Relaxed structures from a DFT study of the reaction N-H* + Ru(EtCp)(dmpd) → N-Ru(EtCp)* + Hdmpd (first ligand exchange; dmpd = 2,4-dimethylpentadienyl) on β-Si3N4(0001) with 6.0 NH2 and 6.0 NH per nm²

They can include metastable forms and reference structures, such as a clean host or a free molecule. Learned potentials proposed many of the starting structures, and made any amorphous part.

A slab (C7H53N69RuSi45), relaxed in r2SCAN+rVV10 with the first 60 atoms held:
175
Lattice="13.1581 0 0 -6.5791 11.3953 0 0 0 30" pbc="T T F"
H 10.907 0.976 6
H 6.859 1.361 6
H 1.971 1.461 6
H 4.328 4.775 6
H 0.28 5.159 6
H 8.55 5.26 6
H -2.251 8.573 6
H 6.859 8.958 6
H 1.971 9.058 6
H 4.546 1.866 6.36
H -0.657 2.727 6.36
H 9.269 3.005 6.359
H -2.033 5.664 6.36
H 5.922 6.525 6.36
H 2.689 6.803 6.359
H 4.546 9.463 6.36
H -0.657 10.323 6.36
H -3.89 10.602 6.359
N 8.772 0 7.197
Si 10.487 0.212 7.197
Si 7.731 1.379 7.197
Si 1.52 2.207 7.197
N -0.203 2.392 7.197
N 4.609 2.426 7.197
N 8.752 2.779 7.197
N 2.193 3.798 7.197
Si 3.908 4.011 7.197
Si 1.152 5.177 7.197
Si 8.099 6.006 7.197
N -1.97 6.225 7.197
N 6.376 6.191 7.197
N 2.173 6.577 7.197
N -4.386 7.597 7.197
Si -2.672 7.809 7.197
Si 7.731 8.975 7.197
Si 1.52 9.804 7.197
N -0.203 9.989 7.197
N 4.609 10.023 7.197
N -4.406 10.375 7.197
N 4.386 0 8.649
N 10.985 1.02 8.649
N 1.97 1.372 8.649
N 6.783 1.406 8.649
Si 5.059 1.591 8.649
Si -1.152 2.42 8.649
Si 9.251 3.586 8.649
N -2.193 3.799 8.649
N 4.406 4.818 8.649
N 0.203 5.205 8.649
N 8.549 5.171 8.649
Si -1.52 5.389 8.649
Si 5.427 6.218 8.649
Si 2.672 7.384 8.649
N 4.386 7.597 8.649
N -2.173 8.617 8.649
N 1.97 8.969 8.649
N 6.782 9.003 8.649
Si 5.059 9.188 8.649
Si -1.152 10.017 8.649
Si -3.908 11.183 8.649
N 8.769 0.003 10.097
Si 10.488 0.208 10.106
Si 7.739 1.394 10.096
Si 1.504 2.206 10.104
N -0.22 2.394 10.099
N 4.601 2.408 10.092
N 8.763 2.796 10.099
N 2.188 3.798 10.13
Si 3.907 3.996 10.098
Si 1.155 5.187 10.103
Si 8.089 6.008 10.101
N -1.96 6.213 10.096
N 6.363 6.183 10.094
N 2.18 6.585 10.093
N -4.381 7.598 10.129
Si -2.661 7.799 10.104
Si 7.743 8.986 10.1
Si 1.509 9.809 10.091
N -0.219 9.985 10.104
N 4.611 10.01 10.09
N -4.396 10.391 10.098
N 6.782 1.446 11.537
N 1.965 8.967 11.537
Si 5.073 9.163 11.53
N 10.98 1.014 11.56
N 1.954 1.38 11.562
Si 5.068 1.591 11.556
Si -1.165 2.402 11.564
Si 9.252 3.609 11.56
N 4.404 4.792 11.556
N 0.216 5.225 11.561
N 8.535 5.182 11.557
Si -1.504 5.389 11.56
Si 5.415 6.19 11.55
Si 2.666 7.39 11.553
N 4.387 7.576 11.637
N -2.169 8.599 11.565
N 6.795 8.997 11.55
Si -1.15 9.995 11.578
Si -3.906 11.202 11.559
N -2.188 3.802 11.657
N -2.182 11.389 11.668
N 4.564 2.454 12.946
N 6.417 6.205 12.938
N -2.023 6.256 12.942
N 4.545 10.033 12.88
N -4.415 10.329 12.937
N 8.757 0.041 12.985
Si 10.478 0.213 13.034
Si 7.718 1.388 12.988
Si 1.523 2.206 13.029
N -0.178 2.387 12.962
N 8.736 2.761 12.952
Si 3.886 4.02 13.019
Si 1.136 5.172 13.028
Si 8.113 6.005 13.022
N 2.165 6.545 12.956
Si -2.693 7.825 13.026
Si 7.721 8.967 13.013
Si 1.576 9.855 12.964
N -0.135 9.971 12.978
N 2.18 3.802 13.182
N 8.758 7.598 13.188
H 4.159 1.819 13.632
H -2.424 5.619 13.628
H 2.927 6.459 13.627
H 6.043 6.845 13.634
H -3.667 10.286 13.629
H -0.444 10.699 13.628
H 9.457 2.721 13.669
H -0.524 3.042 13.662
H 4.708 9.545 13.748
N 6.755 1.242 14.415
N 2.108 1.386 14.436
N 4.321 4.935 14.428
N 0.133 5.092 14.433
N 8.667 5.191 14.443
H 2.952 8.576 14.401
N -2.27 8.734 14.433
N 6.729 8.958 14.445
N 2.209 9.256 14.521
H 1.779 0.443 14.584
N 10.72 0.715 14.636
H 6.106 1.985 14.631
H 8.342 4.25 14.609
H 5.308 5.091 14.58
H -0.517 5.851 14.579
H -1.299 8.975 14.566
H 6.327 9.843 14.732
H 11.519 1.246 14.952
H 1.5 8.764 15.056
H 7.296 0.96 15.229
H 7.19 8.531 15.238
H 2.035 1.931 15.285
H 3.874 4.609 15.274
H 0.631 4.868 15.283
H 8.645 5.748 15.286
H -2.709 8.434 15.291
Ru 3.044 10.981 15.941
H 4.569 7.99 16.092
C 4.748 7.87 17.162
H 5.62 7.224 17.284
H 5.866 9.699 17.414
H 0.599 11.113 17.518
C 9.182 0.753 17.619
H 8.917 1.8 17.584
H 3.892 7.35 17.596
C 1.675 11.038 17.583
C 10.503 0.222 17.727
H 2.02 8.833 17.655
C 2.427 9.834 17.674
C 3.826 10.171 17.704
H 11.42 0.792 17.786
C 4.974 9.221 17.831
H 5.182 9.068 18.899

A slab (C7H53N69RuSi45), relaxed in r2SCAN+rVV10 with the first 60 atoms held:
175
Lattice="13.1581 0 0 -6.5791 11.3953 0 0 0 30" pbc="T T F"
H 10.907 0.976 6
H 6.859 1.361 6
H 1.971 1.461 6
H 4.328 4.775 6
H 0.28 5.159 6
H 8.55 5.26 6
H -2.251 8.573 6
H 6.859 8.958 6
H 1.971 9.058 6
H 4.546 1.866 6.36
H -0.657 2.727 6.36
H 9.269 3.005 6.359
H -2.033 5.664 6.36
H 5.922 6.525 6.36
H 2.689 6.803 6.359
H 4.546 9.463 6.36
H -0.657 10.323 6.36
H -3.89 10.602 6.359
N 8.772 0 7.197
Si 10.487 0.212 7.197
Si 7.731 1.379 7.197
Si 1.52 2.207 7.197
N -0.203 2.392 7.197
N 4.609 2.426 7.197
N 8.752 2.779 7.197
N 2.193 3.798 7.197
Si 3.908 4.011 7.197
Si 1.152 5.177 7.197
Si 8.099 6.006 7.197
N -1.97 6.225 7.197
N 6.376 6.191 7.197
N 2.173 6.577 7.197
N -4.386 7.597 7.197
Si -2.672 7.809 7.197
Si 7.731 8.975 7.197
Si 1.52 9.804 7.197
N -0.203 9.989 7.197
N 4.609 10.023 7.197
N -4.406 10.375 7.197
N 4.386 0 8.649
N 10.985 1.02 8.649
N 1.97 1.372 8.649
N 6.783 1.406 8.649
Si 5.059 1.591 8.649
Si -1.152 2.42 8.649
Si 9.251 3.586 8.649
N -2.193 3.799 8.649
N 4.406 4.818 8.649
N 0.203 5.205 8.649
N 8.549 5.171 8.649
Si -1.52 5.389 8.649
Si 5.427 6.218 8.649
Si 2.672 7.384 8.649
N 4.386 7.597 8.649
N -2.173 8.617 8.649
N 1.97 8.969 8.649
N 6.782 9.003 8.649
Si 5.059 9.188 8.649
Si -1.152 10.017 8.649
Si -3.908 11.183 8.649
Si 10.494 0.2 10.103
Si 7.737 1.393 10.109
Si 1.505 2.208 10.101
N -0.221 2.388 10.093
N 4.629 2.415 10.097
N 8.757 2.794 10.095
N 2.195 3.798 10.13
Si 3.917 3.999 10.103
Si 1.16 5.189 10.102
Si 8.085 6.004 10.104
N -1.963 6.211 10.094
N 6.36 6.192 10.094
N 2.183 6.591 10.094
N 8.771 7.595 10.132
Si -2.667 7.796 10.101
Si 7.739 8.987 10.102
Si 1.504 9.807 10.097
N -0.219 9.99 10.09
N 4.62 10.012 10.094
N -4.399 10.39 10.095
N 8.772 0.002 10.153
N 1.96 8.98 11.541
Si -1.17 10.008 11.545
N 4.384 0.003 11.645
N 10.98 1.004 11.557
N 1.954 1.379 11.554
N 6.806 1.406 11.573
Si 5.081 1.587 11.561
Si -1.166 2.412 11.554
Si 9.244 3.598 11.56
N 10.963 3.8 11.647
N 4.412 4.807 11.555
N 0.216 5.223 11.555
N 8.528 5.171 11.56
Si -1.504 5.387 11.556
Si 5.418 6.21 11.557
Si 2.671 7.403 11.553
N -2.172 8.601 11.553
N 6.797 9.018 11.558
Si 5.079 9.187 11.555
Si -3.913 11.201 11.556
N 4.389 7.602 11.651
N -0.143 2.445 12.919
N 4.554 2.461 12.929
N 8.765 2.704 12.938
N 6.424 6.223 12.938
N -2.016 6.254 12.936
N 2.174 6.533 12.934
N -0.156 10.021 12.913
N 4.564 10.058 12.934
N -4.405 10.325 12.939
Si 10.498 0.243 13.038
Si 1.546 2.221 13.014
Si 3.898 4.036 13.02
Si 1.145 5.172 13.02
Si 8.118 6.009 13.023
Si -2.678 7.827 13.021
Si 7.725 8.962 13.022
Si 1.524 9.765 13.019
Si 7.711 1.365 13.059
N 2.196 3.811 13.185
N -4.384 7.6 13.19
N 2.199 11.374 13.346
H 4.156 1.83 13.623
H 9.526 2.666 13.618
H -0.488 3.119 13.602
H -2.423 5.621 13.624
H 2.917 6.506 13.631
H 6.08 6.895 13.623
H 4.189 9.427 13.638
H -3.648 10.285 13.622
H -0.505 10.66 13.626
N 10.98 1.201 14.38
N 6.676 1.329 14.426
N 2.093 1.385 14.424
N 4.342 4.934 14.427
N 0.147 5.103 14.43
N 8.676 5.17 14.426
N -2.23 8.728 14.427
N 6.722 8.895 14.432
H 11.967 1.396 14.468
N 2.01 9.023 14.471
H 1.78 0.434 14.555
H 6.021 2.083 14.562
H 8.37 4.216 14.557
H 5.32 5.137 14.572
H -0.509 5.858 14.572
H -1.248 8.913 14.581
H 6.073 9.654 14.586
H 1.78 8.062 14.683
H 10.572 0.87 15.248
H 7.122 1.017 15.281
H 2.03 1.919 15.28
H 3.892 4.638 15.282
H 0.646 4.885 15.281
H 8.627 5.698 15.285
H -2.681 8.422 15.278
H 7.214 8.655 15.281
Ru 2.25 10.496 15.707
H 3.874 7.719 15.95
C 4.026 7.626 17.026
H 8.514 1.696 17.151
H 4.862 6.943 17.196
H 5.207 9.418 17.188
C 9.964 0.009 17.327
H 10.925 0.501 17.267
C 8.695 0.641 17.292
C 1.121 11.016 17.42
H 0.051 11.174 17.422
H 3.132 7.17 17.458
C 3.2 9.982 17.507
C 4.309 8.989 17.646
C 1.787 9.749 17.599
H 1.301 8.797 17.756
H 4.538 8.872 18.714

A slab (C7H53N69RuSi45), relaxed in r2SCAN+rVV10 with the first 60 atoms held:
175
Lattice="13.1581 0 0 -6.5791 11.3953 0 0 0 30" pbc="T T F"
H 10.907 0.976 6
H 6.859 1.361 6
H 1.971 1.461 6
H 4.328 4.775 6
H 0.28 5.159 6
H 8.55 5.26 6
H -2.251 8.573 6
H 6.859 8.958 6
H 1.971 9.058 6
H 4.546 1.866 6.36
H -0.657 2.727 6.36
H 9.268 3.005 6.359
H -2.033 5.664 6.36
H 5.922 6.525 6.36
H 2.69 6.803 6.359
H 4.546 9.463 6.36
H -0.657 10.323 6.36
H -3.89 10.602 6.359
N 8.772 0 7.197
Si 10.487 0.212 7.197
Si 7.731 1.378 7.197
Si 1.52 2.207 7.197
N -0.203 2.392 7.197
N 4.609 2.426 7.197
N 8.752 2.779 7.197
N 2.193 3.798 7.197
Si 3.908 4.011 7.197
Si 1.152 5.177 7.197
Si 8.099 6.006 7.197
N -1.97 6.225 7.197
N 6.376 6.19 7.197
N 2.173 6.577 7.197
N -4.386 7.597 7.197
Si -2.672 7.809 7.197
Si 7.731 8.975 7.197
Si 1.52 9.804 7.197
N -0.203 9.989 7.197
N 4.609 10.023 7.197
N -4.406 10.375 7.197
N 4.386 0 8.649
N 10.985 1.02 8.649
N 1.97 1.372 8.649
N 6.782 1.406 8.649
Si 5.059 1.591 8.649
Si -1.152 2.42 8.649
Si 9.251 3.586 8.649
N -2.193 3.798 8.649
N 4.406 4.818 8.649
N 0.203 5.205 8.649
N 8.549 5.171 8.649
Si -1.52 5.39 8.649
Si 5.427 6.218 8.649
Si 2.672 7.384 8.649
N 4.386 7.597 8.649
N -2.173 8.617 8.649
N 1.97 8.969 8.649
N 6.782 9.003 8.649
Si 5.059 9.188 8.649
Si -1.152 10.017 8.649
Si -3.908 11.183 8.649
Si 10.494 0.2 10.104
Si 7.737 1.393 10.108
Si 1.505 2.209 10.102
N -0.221 2.387 10.093
N 4.628 2.415 10.097
N 8.758 2.793 10.095
N 2.194 3.799 10.131
Si 3.916 3.999 10.103
Si 1.16 5.191 10.103
Si 8.084 6.004 10.104
N -1.963 6.211 10.094
N 6.36 6.192 10.094
N 2.182 6.593 10.096
N 8.771 7.595 10.132
Si -2.667 7.796 10.1
Si 7.738 8.987 10.103
Si 1.504 9.806 10.1
N -0.219 9.99 10.09
N 4.618 10.011 10.094
N -4.399 10.39 10.095
N 8.772 0.002 10.154
N 1.958 8.981 11.549
Si -1.17 10.007 11.545
N 4.384 0.003 11.645
N 10.98 1.002 11.559
N 1.954 1.38 11.554
N 6.806 1.409 11.571
Si 5.081 1.587 11.56
Si -1.166 2.41 11.554
Si 9.245 3.598 11.559
N 10.963 3.799 11.646
N 4.41 4.808 11.554
N 0.217 5.225 11.556
N 8.527 5.171 11.56
Si -1.504 5.386 11.555
Si 5.417 6.21 11.556
Si 2.669 7.405 11.557
N -2.172 8.6 11.552
N 6.796 9.019 11.558
Si 5.077 9.186 11.555
Si -3.913 11.202 11.556
N 4.388 7.601 11.65
N -0.142 2.447 12.917
N 4.55 2.461 12.926
N 8.767 2.705 12.938
N 6.423 6.222 12.937
N -2.019 6.251 12.934
N 2.172 6.537 12.939
N -0.158 10.024 12.914
N 4.556 10.054 12.933
N -4.403 10.324 12.939
Si 10.497 0.24 13.041
Si 1.547 2.223 13.013
Si 3.898 4.037 13.019
Si 1.144 5.174 13.022
Si 8.117 6.008 13.022
Si -2.68 7.824 13.017
Si 7.724 8.963 13.022
Si 1.522 9.768 13.029
Si 7.709 1.369 13.058
N 2.195 3.813 13.186
N -4.386 7.599 13.188
N 2.196 11.38 13.352
H 4.154 1.83 13.621
H 9.527 2.669 13.618
H -0.487 3.119 13.602
H -2.427 5.619 13.622
H 2.915 6.51 13.636
H 6.079 6.894 13.622
H 4.188 9.425 13.642
H -3.646 10.284 13.62
H -0.511 10.664 13.623
N 11 1.191 14.38
N 6.67 1.337 14.419
N 2.094 1.385 14.423
N 4.346 4.93 14.429
N 0.144 5.103 14.43
N 8.675 5.17 14.426
N -2.226 8.723 14.42
N 6.723 8.897 14.431
H 1.784 0.432 14.55
H 11.989 1.381 14.457
N 1.995 9.047 14.497
H 6.014 2.091 14.554
H 8.366 4.217 14.559
H 5.327 5.126 14.568
H -0.515 5.856 14.571
H -1.242 8.898 14.57
H 6.068 9.65 14.586
H 1.806 8.079 14.714
H 10.588 0.884 15.253
H 7.104 1.008 15.275
H 2.029 1.914 15.281
H 3.907 4.611 15.282
H 0.64 4.883 15.282
H 8.624 5.7 15.284
H -2.678 8.43 15.275
H 7.212 8.653 15.28
Ru 2.243 10.536 15.717
H -1.098 10.407 16.376
H 9.755 1.641 17.086
H 4.675 10.796 17.245
C 9.39 0.639 17.255
C 3.598 10.847 17.329
C 8.026 0.264 17.387
H 7.184 0.94 17.38
H 0.226 8.462 17.397
C -1.147 10.13 17.431
H -2.011 9.479 17.572
C 2.717 9.732 17.584
C 1.373 10.231 17.605
H 3.016 8.704 17.729
C 0.134 9.438 17.881
H -1.327 11.04 18.007
H 0.08 9.241 18.96

A slab (C7H53N69RuSi45), relaxed in r2SCAN+rVV10 with the first 60 atoms held:
175
Lattice="13.1581 0 0 -6.5791 11.3953 0 0 0 30" pbc="T T F"
H 10.907 0.976 6
H 6.859 1.361 6
H 1.971 1.461 6
H 4.328 4.775 6
H 0.28 5.159 6
H 8.55 5.26 6
H -2.251 8.573 6
H 6.859 8.958 6
H 1.971 9.058 6
H 4.546 1.866 6.36
H -0.657 2.727 6.36
H 9.268 3.005 6.359
H -2.033 5.664 6.36
H 5.922 6.525 6.36
H 2.69 6.803 6.359
H 4.546 9.463 6.36
H -0.657 10.323 6.36
H -3.89 10.602 6.359
N 8.772 0 7.197
Si 10.487 0.212 7.197
Si 7.731 1.378 7.197
Si 1.52 2.207 7.197
N -0.203 2.392 7.197
N 4.609 2.426 7.197
N 8.752 2.779 7.197
N 2.193 3.798 7.197
Si 3.908 4.011 7.197
Si 1.152 5.177 7.197
Si 8.099 6.006 7.197
N -1.97 6.225 7.197
N 6.376 6.19 7.197
N 2.173 6.577 7.197
N -4.386 7.597 7.197
Si -2.672 7.809 7.197
Si 7.731 8.975 7.197
Si 1.52 9.804 7.197
N -0.203 9.989 7.197
N 4.609 10.023 7.197
N -4.406 10.375 7.197
N 4.386 0 8.649
N 10.985 1.02 8.649
N 1.97 1.372 8.649
N 6.782 1.406 8.649
Si 5.059 1.591 8.649
Si -1.152 2.42 8.649
Si 9.251 3.586 8.649
N -2.193 3.798 8.649
N 4.406 4.818 8.649
N 0.203 5.205 8.649
N 8.549 5.171 8.649
Si -1.52 5.39 8.649
Si 5.427 6.218 8.649
Si 2.672 7.384 8.649
N 4.386 7.597 8.649
N -2.173 8.617 8.649
N 1.97 8.969 8.649
N 6.782 9.003 8.649
Si 5.059 9.188 8.649
Si -1.152 10.017 8.649
Si -3.908 11.183 8.649
Si 10.494 0.2 10.103
Si 7.737 1.393 10.107
Si 1.505 2.208 10.102
N -0.221 2.388 10.093
N 4.627 2.415 10.096
N 8.758 2.793 10.096
N 2.193 3.799 10.131
Si 3.916 3.999 10.103
Si 1.16 5.19 10.103
Si 8.085 6.004 10.104
N -1.963 6.211 10.094
N 6.36 6.191 10.094
N 2.182 6.592 10.096
N 8.771 7.595 10.132
Si -2.667 7.796 10.101
Si 7.738 8.987 10.103
Si 1.504 9.806 10.1
N -0.219 9.989 10.09
N 4.619 10.012 10.094
N -4.4 10.39 10.095
N 8.772 0.002 10.154
N 1.96 8.981 11.548
Si -1.169 10.006 11.546
N 4.385 0.002 11.645
N 10.979 1.004 11.559
N 1.953 1.379 11.555
N 6.805 1.409 11.568
Si 5.08 1.586 11.559
Si -1.166 2.412 11.554
Si 9.244 3.599 11.56
N 10.962 3.8 11.648
N 4.41 4.807 11.554
N 0.216 5.225 11.557
N 8.528 5.171 11.56
Si -1.504 5.388 11.557
Si 5.418 6.209 11.556
Si 2.67 7.404 11.556
N 4.388 7.6 11.649
N -2.173 8.601 11.554
N 6.796 9.019 11.558
Si 5.077 9.185 11.554
Si -3.913 11.201 11.556
N -0.144 2.447 12.919
N 4.546 2.46 12.925
N 8.764 2.705 12.939
N 6.424 6.221 12.938
N -2.018 6.253 12.936
N 2.171 6.538 12.94
N -0.157 10.017 12.914
N 4.556 10.052 12.931
N -4.405 10.325 12.939
Si 10.497 0.238 13.037
Si 1.545 2.223 13.013
Si 3.897 4.036 13.019
Si 1.144 5.175 13.022
Si 8.118 6.009 13.022
Si -2.679 7.827 13.021
Si 7.724 8.962 13.023
Si 1.524 9.765 13.029
Si 7.708 1.366 13.054
N 2.194 3.813 13.185
N -4.385 7.599 13.189
N 2.196 11.379 13.348
H 4.142 1.828 13.614
H 9.523 2.668 13.621
H -0.488 3.122 13.602
H -2.422 5.621 13.626
H 2.912 6.514 13.638
H 6.078 6.892 13.623
H 4.185 9.424 13.641
H -3.648 10.283 13.621
H -0.509 10.658 13.624
N 11.001 1.178 14.386
N 6.66 1.324 14.405
N 2.092 1.387 14.424
H 11.991 1.373 14.444
N 4.346 4.926 14.43
N 0.144 5.102 14.431
N 8.674 5.169 14.428
N -2.232 8.728 14.428
N 6.722 8.896 14.43
H 5.988 2.063 14.539
N 2.008 9.054 14.499
H 1.782 0.434 14.552
H 8.35 4.222 14.566
H 5.327 5.12 14.572
H -0.509 5.859 14.576
H -1.251 8.914 14.584
H 6.067 9.649 14.586
H 1.813 8.089 14.728
H 10.634 0.799 15.253
H 7.065 0.963 15.26
H 2.024 1.918 15.28
H 3.905 4.61 15.282
H 0.643 4.881 15.281
H 8.616 5.704 15.283
H -2.687 8.425 15.278
H 7.211 8.654 15.281
Ru 2.219 10.556 15.71
H 9.603 2.527 16.182
H 7.152 2.857 16.598
C 9.171 2.264 17.154
H 11.115 0.05 17.271
C 9.003 0.774 17.269
C 3.481 11.213 17.329
C 7.782 0.042 17.389
H 6.79 0.469 17.386
C 7.89 3.058 17.377
H 8.099 4.129 17.361
C 2.926 9.901 17.564
C 1.506 10.041 17.605
H 3.488 8.988 17.698
H 0.785 9.256 17.779
H 9.914 2.573 17.898
H 7.439 2.82 18.343
